Relaxed crystal structures

Hf5ZrN6 (P-3m1), relaxed in r2SCAN:
{"group": "P-3m1", "cell": {"a": 3.184, "c": 16.16}, "sites": [["Zr", "1a", 0, 0, 0], ["N", "2d", "1/3", "2/3", 0.0866], ["Hf", "2d", "2/3", "1/3", 0.1624], ["N", "2c", 0, 0, 0.2509], ["Hf", "2d", "2/3", "1/3", 0.3389], ["N", "2d", "1/3", "2/3", 0.4184], ["Hf", "1b", 0, 0, 0.5]]}

Hf5ZrN6 (P3m1), relaxed in r2SCAN:
{"group": "P3m1", "cell": {"a": 3.183, "c": 15.992}, "sites": [["N", "1a", 0, 0, 0], ["Zr", "1b", "1/3", "2/3", 0.0862], ["N", "1c", "2/3", "1/3", 0.1714], ["Hf", "1a", 0, 0, 0.2555], ["N", "1c", "2/3", "1/3", 0.3437], ["Hf", "1b", "1/3", "2/3", 0.4203], ["N", "1a", 0, 0, 0.5047], ["Hf", "1c", "2/3", "1/3", 0.5881], ["N", "1b", "1/3", "2/3", 0.6655], ["Hf", "1a", 0, 0, 0.7528], ["N", "1b", "1/3", "2/3", 0.8398], ["Hf", "1c", "2/3", "1/3", 0.9207]]}

Hf5ZrN6 (P63/mmc), relaxed in r2SCAN:
{"group": "P6_3/mmc", "cell": {"a": 3.178, "c": 32.128}, "sites": [["Hf", "2a", 0, 0, 0], ["N", "4f", "1/3", "2/3", 0.039], ["Hf", "4f", "2/3", "1/3", 0.083], ["N", "4f", "1/3", "2/3", 0.127], ["Hf", "4e", 0, 0, 0.166], ["N", "4f", "2/3", "1/3", 0.2047], ["Zr", "2c", "1/3", "2/3", 0.25]]}
